Relaxed structures: amorphous In62Si26Zn12 oxide

A learned potential made each cell by melting and quenching, and DFT then relaxed it at 0 K.

A cell of the glass, with its volume free (In24O61Si10Zn5), relaxed in r2SCAN+rVV10:
100
Lattice="10.9634 0 0 0 10.9634 0 0 0 10.9634" pbc="T T T"
O 1.717 1.688 0.041
O 10.609 5.737 0.151
O 9.539 2.365 0.32
O 2.181 6.849 0.379
O 4.808 2.141 0.475
O 6.277 9.73 0.636
O 9.361 10.767 0.755
In 6.462 3.343 0.959
O 2.458 4.014 0.992
O 5.265 5.11 0.999
In 9.899 4.136 1.171
Si 8.923 1.255 1.29
O 7.266 1.368 1.333
In 8.204 9.069 1.288
In 2.076 0.285 1.463
In 5.303 0.481 1.557
In 5.193 8.21 1.605
O 10.238 8.449 1.584
In 3.433 5.672 1.783
In 0.456 6.801 1.794
O 3.74 9.963 1.863
O 7.954 4.216 2.114
O 0.409 3.13 2.414
Si 2.012 3.336 2.447
O 7.126 7.488 2.394
O 2.809 1.968 2.826
O 0.608 10.861 2.816
O 9.217 1.586 2.909
O 4.117 7.184 2.934
O 10.158 5.48 3.014
O 8.307 10.005 3.171
Zn 10.26 9.391 3.328
O 2.386 4.636 3.412
In 8.101 5.804 3.416
O 1.426 7.463 3.528
O 5.565 1.091 3.56
In 3.123 8.772 3.947
In 7.567 0.964 4.039
In 10.13 3.058 4.14
In 7.096 8.677 4.2
Si 0.958 0.157 4.406
O 5.156 9.118 4.466
O 2.564 10.796 4.564
O 8.805 7.529 4.673
In 3.993 1.471 4.884
In 1.237 5.815 4.883
O 0.373 1.53 4.993
O 8.022 2.791 5.083
O 0.168 9.845 5.059
O 6.964 5.247 5.155
O 7.294 10.376 5.499
O 0.047 4.267 5.556
Si 6.902 3.734 5.842
O 5.398 3.124 5.862
O 2.719 2.588 6.044
O 2.838 8.289 6.033
O 3.039 5.678 6.232
O 0.161 7.266 6.153
Si 9.536 7.534 6.164
Zn 5.316 9.405 6.4
Zn 0.89 2.8 6.528
Zn 1.081 9.031 6.601
O 4.424 0.125 6.65
O 9.263 9.016 6.818
Si 3.48 7.094 6.932
O 5.105 7.382 6.926
Si 8.139 10.176 6.87
O 8.908 0.612 6.974
Zn 6.781 6.308 6.976
O 8.712 6.536 7.097
In 3.69 3.878 7.228
O 7.278 4.094 7.431
O 6.917 9.764 7.848
O 1.996 10.315 7.821
O 10.962 2.039 8.024
Si 3.558 10.913 8.002
Si 9.583 1.24 8.302
O 2.849 7.081 8.455
O 3.258 1.377 8.723
Si 8.108 3.751 8.846
O 1.97 4.082 8.818
O 8.385 2.157 8.864
O 6.877 6.798 8.947
O 4.623 4.108 9.017
O 9.442 4.633 8.966
O 4.3 9.806 9
In 9.073 6.648 9.233
O 0.04 7.595 9.197
O 10.156 10.935 9.155
In 1.199 0.769 9.268
In 1.188 5.801 9.568
In 6.331 8.826 9.556
In 5.546 5.635 9.974
In 2.919 8.475 10.034
O 7.165 4.148 10.115
In 3.255 2.967 10.25
O 8.46 8.445 10.251
In 10.474 9.282 10.44
O 4.827 7.62 10.591
O 1.527 9.897 10.7

A cell of the glass, with its volume free (In24O60Si10Zn4), relaxed in r2SCAN+rVV10:
98
Lattice="10.8486 0 0 0 10.8486 0 0 0 10.8486" pbc="T T T"
O 6.463 7.034 0.213
In 5.132 2.571 0.358
O 10.736 8.978 0.394
O 8.116 9.333 0.447
O 9.795 6.042 0.629
Si 1.834 3.407 0.713
O 3.773 5.986 0.665
In 1.645 6.319 0.682
O 0.844 2.163 0.921
O 3.921 9.595 0.928
O 9.711 0.397 1.035
O 6.062 0.862 1.124
In 1.863 9.334 1.176
Si 9.512 9.631 1.247
In 6.172 5.448 1.453
O 9.469 3.677 1.568
O 1.921 4.353 2.045
Si 9.461 5.222 2.051
O 5.064 3.755 2.159
O 1.571 7.547 2.314
In 10.067 1.878 2.44
In 5.025 10.525 2.516
Zn 3.642 5.29 2.588
O 7.985 5.684 2.592
O 9.557 8.944 2.731
O 6.435 8.953 2.674
O 1.255 10.561 2.727
O 5.058 6.545 3.005
O 3.438 1.179 3.23
O 10.512 5.515 3.252
Si 5.55 7.956 3.627
Si 1.895 0.82 3.674
O 8.815 0.962 3.761
O 0.894 2.126 3.773
In 0.155 7.554 3.822
O 6.084 1.024 3.889
In 4.802 2.697 3.886
Zn 1.298 4.126 3.935
O 4.308 9.005 4.008
Zn 8.118 8.817 4.051
O 3.392 4.297 4.357
Si 7.508 0.721 4.625
In 7.886 5.824 4.735
O 6.668 7.507 4.726
O 7.063 3.923 4.753
O 9.321 7.513 5.117
O 1.925 0.242 5.248
O 1.754 7.629 5.232
O 7.479 10.118 5.358
O 0.879 4.466 5.727
In 3.314 9.497 5.797
O 7.502 1.658 5.989
O 5.14 2.881 6.006
Si 6.784 3.128 6.12
In 4.053 4.893 6.196
O 9.125 5.118 6.344
O 10.035 2.568 6.482
O 5.957 5.707 6.526
Si 10.435 4.184 6.615
O 4.801 8.236 6.614
O 4.547 0.118 6.699
In 0.82 1.254 6.686
Si 1.726 7.314 6.831
In 6.278 9.878 7.185
O 2.685 6.044 7.264
Si 5.737 7.147 7.303
In 9.161 7.112 7.297
O 7.173 7.898 7.504
O 2.152 8.807 7.451
O 0.359 7.041 7.607
In 4.236 1.882 7.743
O 7.187 3.359 7.675
O 2.189 2.309 7.76
In 8.72 1.609 7.913
O 10.574 0.271 8.15
O 4.23 4.011 8.203
O 0.05 4.372 8.18
O 7.452 0.139 8.494
In 2.148 4.303 8.558
O 5.146 6.602 8.722
In 6.299 4.851 8.879
O 9.464 8.408 8.913
O 8.331 5.718 9.048
In 0.642 8.888 9.069
O 5.242 9.378 9.376
O 4.921 1.234 9.563
O 9.451 2.376 9.703
Zn 3.709 10.577 9.95
In 9.691 4.386 9.981
O 1.768 10.561 10.079
In 0.102 0.982 10.182
O 2.166 7.839 10.221
In 8.347 7.436 10.357
In 6.666 10.593 10.358
O 1.129 4.516 10.475
In 4.491 7.691 10.472
O 6.525 4.027 10.723
O 3.147 2.991 10.776

A cell of the glass, with its volume free (In24O61Si10Zn5), relaxed in r2SCAN+rVV10:
100
Lattice="10.9125 0 0 0 10.9125 0 0 0 10.9125" pbc="T T T"
Si 10.311 4.989 0.037
In 2.836 8.159 0.242
In 1.57 2.903 0.391
Zn 4.189 4.526 0.417
In 4.245 0.479 0.455
O 6.264 10.262 0.496
O 0.76 8.394 0.69
O 7.292 5.163 0.998
O 10.791 1.772 1.086
In 0.645 10.544 1.078
O 6.065 7.559 1.183
O 9.074 7.869 1.329
Si 5.709 9.12 1.481
O 4.104 9.263 1.456
O 8.049 2.221 1.639
O 10.39 5.143 1.65
Si 9.521 1.592 2.084
O 2.349 6.941 2.083
In 0.074 7.155 2.332
O 9.435 0.011 2.363
O 3.895 1.031 2.403
O 1.943 3.452 2.387
O 4.297 4.95 2.361
In 6.397 5.953 2.711
In 8.423 9.13 2.83
O 1.665 10.547 2.807
O 6.372 9.599 2.899
Si 3.317 6.162 3.093
Si 3.017 0.108 3.506
O 9.771 2.494 3.473
In 3.65 2.971 3.5
In 0.381 4.196 3.503
In 7.504 2.618 3.648
O 10.33 8.658 3.705
O 4.65 6.896 3.823
O 7.367 7.452 3.994
O 7.373 4.636 4.122
O 10.485 5.982 4.101
O 5.572 2.36 4.232
O 2.426 5.725 4.363
O 3.825 9.926 4.371
In 5.5 8.731 4.617
O 2.884 1.317 4.674
In 8.669 6.157 4.959
Si 10.27 9.419 5.13
O 8.607 9.683 5.222
O 8.137 1.358 5.327
O 0.717 3.212 5.296
O 0.12 10.798 5.254
O 3.816 3.91 5.469
In 10.298 1.711 5.583
O 6.153 10.458 5.665
Zn 5.76 3.609 5.763
In 3.969 6.012 5.904
In 4.464 0.852 6.011
Si 7.687 10.817 5.989
O 10.643 8.37 6.321
O 4.786 7.92 6.484
O 6.039 5.327 6.585
In 2.106 3.633 6.743
O 2.295 8.117 6.925
O 8.604 5.993 6.985
O 5.85 2.188 7.111
O 3.728 10.31 7.372
O 9.709 2.333 7.521
Si 0.842 8.661 7.472
Si 3.74 8.704 7.485
O 3.148 2.019 7.574
O 7.946 10.901 7.571
Zn 7.713 2.127 7.723
O 0.655 4.8 7.668
Si 7.21 5.501 7.71
O 3.41 5.336 7.829
O 0.793 10.19 7.917
Zn 9.772 4.327 7.958
O 7.765 4.1 8.367
In 2.295 0.404 8.716
O 0.608 7.725 8.803
In 4.704 2.609 8.887
O 6.612 6.443 8.898
In 1.744 5.943 8.982
O 3.929 8.239 9.032
Zn 4.719 6.33 9.086
O 5.106 0.652 9.478
In 10.024 1.487 9.509
O 1.106 1.96 9.491
In 7.056 10.541 9.503
O 7.892 1.589 9.719
O 8.026 8.7 9.671
O 5.586 4.068 10.028
O 9.63 6.238 10.16
In 10.038 8.476 10.185
O 9.589 3.648 10.36
O 10.2 10.535 10.41
O 3.359 6.159 10.496
O 0.98 4.803 10.556
In 7.494 3.442 10.714
O 2.446 10.468 10.654
In 7.62 6.931 10.765
O 3.578 2.625 10.89

A cell of the glass, with its volume free (In24O61Si10Zn5), relaxed in r2SCAN+rVV10:
100
Lattice="10.8693 0 0 0 10.8693 0 0 0 10.8693" pbc="T T T"
In 3.198 10.727 0.022
O 8.3 5.708 0.102
Zn 0.882 3.393 0.387
Zn 6.266 9.485 0.49
In 3.141 5.545 0.63
O 1.398 9.886 0.789
O 6.435 0.625 0.897
Si 7.993 1.168 0.996
O 0.256 1.749 0.969
O 1.721 7.094 1.072
O 10.595 4.796 1.152
O 7.079 7.886 1.241
O 4.422 9.512 1.332
In 6.508 4.071 1.432
Si 8.246 6.758 1.394
O 5.047 5.597 1.471
O 3.221 1.098 1.73
O 8.094 2.671 1.733
O 9.728 7.371 1.666
O 8.826 0.105 1.952
In 2.574 8.634 2.264
In 1.223 0.751 2.453
O 7.595 5.738 2.528
In 5.081 0.456 2.59
In 0.357 6.073 2.642
O 2.239 4.833 2.656
O 5.479 2.733 2.816
In 5.848 7.041 2.817
O 6.67 10.024 3.261
Si 8.191 10.564 3.422
O 3.978 7.666 3.485
O 1.6 9.968 3.542
O 0.126 2.166 3.697
In 9.015 2.979 3.772
Zn 1.685 3.364 3.784
O 1.423 7.276 3.915
O 9.175 9.449 4.145
O 9.986 5.024 4.195
O 8.18 1.063 4.273
Si 5.614 3.339 4.322
O 5.039 4.872 4.436
In 3.105 5.938 4.425
O 4.283 10.755 4.568
O 2.322 1.754 4.84
O 6.23 7.715 4.791
O 7.142 3.452 4.854
In 0.758 8.875 5.066
O 4.883 2.296 5.336
O 1.749 4.617 5.306
Si 3.71 1.17 5.419
In 8.101 8.3 5.425
In 4.467 8.739 5.355
Si 9.536 5.739 5.589
O 7.971 6.128 5.575
O 10.21 7.316 5.806
In 0.317 1.541 5.868
O 9.435 2.642 5.907
Zn 7.594 1.822 6.086
In 6.025 5.735 6.258
O 4.119 6.632 6.252
O 2.599 8.743 6.382
O 0.466 10.434 6.387
Si 1.882 4.362 6.904
O 3.509 0.73 6.974
O 7.064 0.314 7.114
O 9.859 5.173 7.079
O 5.526 8.948 7.199
O 0.937 3.086 7.345
O 3.35 3.873 7.31
O 8.249 8.688 7.47
O 1.603 5.793 7.647
O 5.772 4.43 7.828
In 9.645 3.198 7.935
In 10.755 6.966 7.894
In 1.985 10.207 7.863
In 3.123 7.273 8.033
In 5.264 0.053 8.096
O 10.145 1.131 8.179
O 7.629 2.674 8.165
Si 6.755 8.416 8.151
O 6.614 6.837 8.295
In 8.522 10.707 8.557
O 1.292 8.325 8.745
Si 6.255 3.211 8.773
O 5.111 2.008 8.95
In 3.037 2.627 8.855
O 3.772 9.84 9.115
O 1.937 0.926 9.415
O 6.736 9.469 9.428
Zn 5.609 5.712 9.49
O 10.068 3.844 9.819
O 3.928 6.534 9.774
O 9.943 9.657 9.815
O 10.46 6.491 9.876
In 10.749 0.683 10.169
O 6.244 3.965 10.244
O 8.586 1.124 10.38
O 2.529 3.834 10.487
Si 9.821 5.194 10.632
In 0.282 8.29 10.801

A cell of the glass, with its volume free (In24O60Si10Zn4), relaxed in r2SCAN+rVV10:
98
Lattice="10.8105 0 0 0 10.8105 0 0 0 10.8105" pbc="T T T"
O 4.264 4.475 0.023
Si 7.501 5.135 0.067
O 5.38 8.442 0.07
In 7.586 8.124 0.17
O 10.041 1.555 0.291
O 4.351 0.541 0.426
O 8.66 6.171 0.566
O 0.933 9.916 0.701
O 0.452 6.722 1.024
O 9.226 9.08 1.093
In 2.284 0.487 1.267
O 6.868 4.58 1.427
O 9.964 3.744 1.511
Si 5.007 1.01 1.848
Si 10.216 2.117 1.841
O 5.816 2.384 1.764
O 4.142 6.596 1.819
In 4.786 4.35 2.024
In 1.219 8.413 2.125
In 5.048 8.523 2.205
O 0.931 1.852 2.344
In 9.778 5.753 2.305
O 3.047 9.469 2.324
O 7.05 7.897 2.424
O 5.7 10.581 2.632
O 3.62 1.359 2.747
O 9.022 1.602 2.803
In 7.56 3.093 2.783
In 8.766 9.311 3.023
O 3.077 4.26 3.214
O 1.469 6.909 3.64
O 0.115 9.519 3.646
O 8.472 4.757 3.762
O 5.616 5.314 3.843
O 9.339 7.283 3.75
In 3.47 6.317 3.873
In 2.109 2.565 4.057
In 7.249 6.615 4.141
In 3.856 10.415 4.151
O 4.51 8.298 4.329
O 6.505 2.572 4.48
O 1.994 0.342 4.72
O 7.873 9.835 4.732
Si 0.736 10.18 5.028
In 0.126 7.148 5.216
In 7.2 0.878 5.396
O 3.662 2.693 5.502
In 5.41 4.025 5.505
O 0.756 2.848 5.595
Zn 8.89 4.09 5.608
O 5.212 0.07 5.651
O 10.321 0.065 5.804
O 3.948 5.643 5.85
O 10.296 5.341 5.908
O 1.224 8.893 5.958
O 6.763 7.39 6.118
In 5.454 8.969 6.31
Zn 9.004 9.463 6.317
O 8.506 2.348 6.418
O 7.125 4.666 6.811
Zn 10.426 1.686 6.862
O 9.701 7.76 6.875
In 0.929 4.401 6.988
Si 3.659 2.512 7.101
Si 3.515 6.491 7.148
O 3.673 8.127 7.104
O 7.844 10.668 7.232
O 1.874 6.373 7.265
O 5.205 2.844 7.458
O 2.948 1.176 7.671
O 2.782 3.718 7.85
In 6.69 6.344 7.938
In 1.753 8.54 8.045
In 7.275 2.942 8.073
O 10.54 3.193 8.18
O 4.547 6.09 8.353
O 5.78 9.727 8.405
O 0.432 0.435 8.528
Si 9.746 7.496 8.48
Si 7.117 10.651 8.68
Si 1.987 0.632 8.876
O 8.204 7.44 8.934
O 10.571 6.208 9.126
O 10.682 8.689 9.069
O 6.841 1.334 9.203
O 2.689 10.001 9.227
O 8.101 4.034 9.809
O 8.057 9.945 9.802
In 2.838 3.521 9.902
O 2.251 7.07 9.91
Zn 4.566 9.963 9.89
In 10.134 3.456 10.113
O 6.421 6.055 10.089
O 2.103 1.641 10.185
Si 0.919 6.235 10.341
In 10.084 10.341 10.343
O 1.147 4.604 10.43
In 4.311 6.579 10.481

A cell of the glass, with its volume free (In24O61Si10Zn5), relaxed in r2SCAN+rVV10:
100
Lattice="10.997 0 0 0 10.997 0 0 0 10.997" pbc="T T T"
Zn 7.178 9.414 0.04
O 7.171 0.463 0.114
In 10.323 8.348 0.069
O 0.893 9.658 0.207
O 4.529 1.563 0.669
O 9.752 1.266 1.234
Zn 0.52 2.006 1.266
In 1.678 5.579 1.27
O 10.947 6.834 1.385
O 7.498 2.743 1.505
O 7.417 5.756 1.492
O 1.528 3.551 1.613
O 8.851 8.618 1.592
O 2.716 7.388 1.681
O 6.256 9.429 1.785
In 4.552 8.2 1.862
In 5.716 0.44 2.001
O 2.1 1.097 2.004
Si 8.557 1.73 2.243
In 3.393 2.782 2.173
In 6.279 4.268 2.36
In 9.083 6.654 2.473
O 4.267 4.609 2.55
O 3.784 10.154 2.643
O 7.675 0.535 2.916
O 0.941 9.91 2.918
Si 2.253 10.796 2.945
In 1.252 7.916 3.08
In 7.99 9.514 3.276
O 5.106 1.987 3.356
O 9.685 4.906 3.417
O 9.389 2.409 3.453
O 1.711 5.776 3.487
O 5.294 6.972 3.509
Zn 3.601 6.037 3.89
O 10.52 7.344 4.13
O 7.859 7.498 4.064
O 7.284 3.92 4.243
Si 8.924 3.742 4.255
O 2.52 0.276 4.509
Si 6.327 7.589 4.623
O 2.872 8.255 4.556
O 6.109 9.236 4.628
In 0.298 5.264 4.894
In 4.162 9.87 4.975
O 8.974 9.965 5.17
In 6.155 2.345 5.324
O 1.83 3.704 5.478
O 8.098 1.553 5.65
In 2.931 1.805 5.722
O 9.665 3.946 5.699
O 3.424 5.945 5.907
In 10.091 8.242 5.875
O 4.83 0.744 5.994
O 4.3 3.434 5.957
O 6.178 6.978 6.09
Si 8.618 0.168 6.233
O 0.77 9.544 6.215
Si 3.056 4.447 6.315
In 2.353 7.876 6.509
O 0.54 6.576 6.589
O 10.033 0.404 7.1
O 6.826 3.381 7.09
O 4.045 9.263 7.075
O 1.573 1.133 7.203
In 6.303 5.314 7.169
Si 0.566 10.801 7.21
O 7.504 10.669 7.321
O 8.884 7.845 7.502
In 8.935 3.404 7.605
In 5.419 10.743 7.763
O 2.655 4.303 7.887
O 8.286 5.367 8.197
O 10.84 3.991 8.397
O 2.448 7.485 8.518
Zn 7.828 9.163 8.476
In 1.07 5.853 8.626
Si 8.922 6.752 8.738
O 0.803 10.135 8.663
In 1.31 2.696 8.761
O 5.178 5.904 8.791
In 4.393 7.908 9.023
O 5.104 1.292 9.143
O 5.984 9.314 9.199
O 8.466 2.299 9.308
O 10.376 6.818 9.464
Zn 3.859 4.559 9.701
O 2.986 2.63 9.929
O 7.877 7.308 9.867
O 9.041 9.681 9.964
Si 1.316 10.689 10.095
O 2.94 10.971 10.056
O 0.517 1.173 10.2
Si 3.863 1.313 10.195
In 9.252 0.677 10.279
O 2.15 5.252 10.302
In 6.658 2.356 10.375
In 6.443 6.017 10.659
O 5.595 4.08 10.775
O 5.026 7.477 10.993
